Relaxed crystal structures

TiOsP (Pnma), relaxed in r2SCAN:
{"group": "Pnma", "cell": {"a": 6.185, "b": 3.797, "c": 7.086}, "sites": [["Ti", "4c", 0.0229, 0.25, 0.6759], ["Os", "4c", 0.1567, 0.25, 0.0591], ["P", "4c", 0.7722, 0.25, 0.1267]]}

Ti2NiOsP2 (Pmc21), relaxed in r2SCAN:
{"group": "Pmc2_1", "cell": {"a": 3.615, "b": 7.032, "c": 6.183}, "sites": [["Ti", "2a", 0, 0.4276, 0.024], ["Ti", "2b", 0.5, 0.0786, 0.962], ["Os", "2a", 0, 0.807, 0.1284], ["Ni", "2b", 0.5, 0.687, 0.8389], ["P", "2a", 0, 0.874, 0.7538], ["P", "2b", 0.5, 0.6193, 0.2377]]}

Ti2CoIrP2 (Pmc21), relaxed in r2SCAN:
{"group": "Pmc2_1", "cell": {"a": 3.61, "b": 6.991, "c": 6.153}, "sites": [["Ti", "2a", 0, 0.4302, 0.024], ["Ti", "2b", 0.5, 0.0799, 0.9718], ["Ir", "2a", 0, 0.8158, 0.1404], ["Co", "2b", 0.5, 0.6888, 0.8539], ["P", "2a", 0, 0.8615, 0.7595], ["P", "2b", 0.5, 0.613, 0.2374]]}

Ti6Os7P5 (P-6), relaxed in r2SCAN:
{"group": "P-6", "cell": {"a": 6.399, "c": 7.157}, "sites": [["Ti", "6l", 0.5897, 0.0018, 0.2467], ["Os", "3j", 0.2602, 0.0223, 0], ["Os", "3k", 0.2502, -0.0046, 0.5], ["Os", "1c", "1/3", "2/3", 0], ["P", "1d", "1/3", "2/3", 0.5], ["P", "1e", "2/3", "1/3", 0], ["P", "1f", "2/3", "1/3", 0.5], ["P", "2g", 0, 0, 0.2514]]}

TiOsP (Ima2), relaxed in r2SCAN:
{"group": "Ima2", "cell": {"a": 7.209, "b": 10.887, "c": 6.312}, "sites": [["Ti", "4b", 0.25, -0.0032, 0.667], ["Ti", "4b", 0.25, 0.3025, 0.5395], ["Ti", "4b", 0.25, 0.7127, 0.5395], ["Os", "4a", 0, 0, 0.9986], ["Os", "8c", 0.0281, 0.1257, 0.3752], ["P", "8c", 0.0023, 0.3337, 0.2499], ["P", "4b", 0.25, 0.9749, 0.2502]]}

TiReP (Ima2), relaxed in r2SCAN:
{"group": "Ima2", "cell": {"a": 6.79, "b": 11.286, "c": 6.519}, "sites": [["Ti", "4b", 0.25, -0.0037, 0.667], ["Ti", "4b", 0.25, 0.3037, 0.5487], ["Ti", "4b", 0.25, 0.7116, 0.5554], ["Re", "4a", 0, 0, 1.0024], ["Re", "8c", 0.0312, 0.1276, 0.3835], ["P", "8c", 0.0024, 0.3321, 0.255], ["P", "4b", 0.25, 0.976, 0.2689]]}
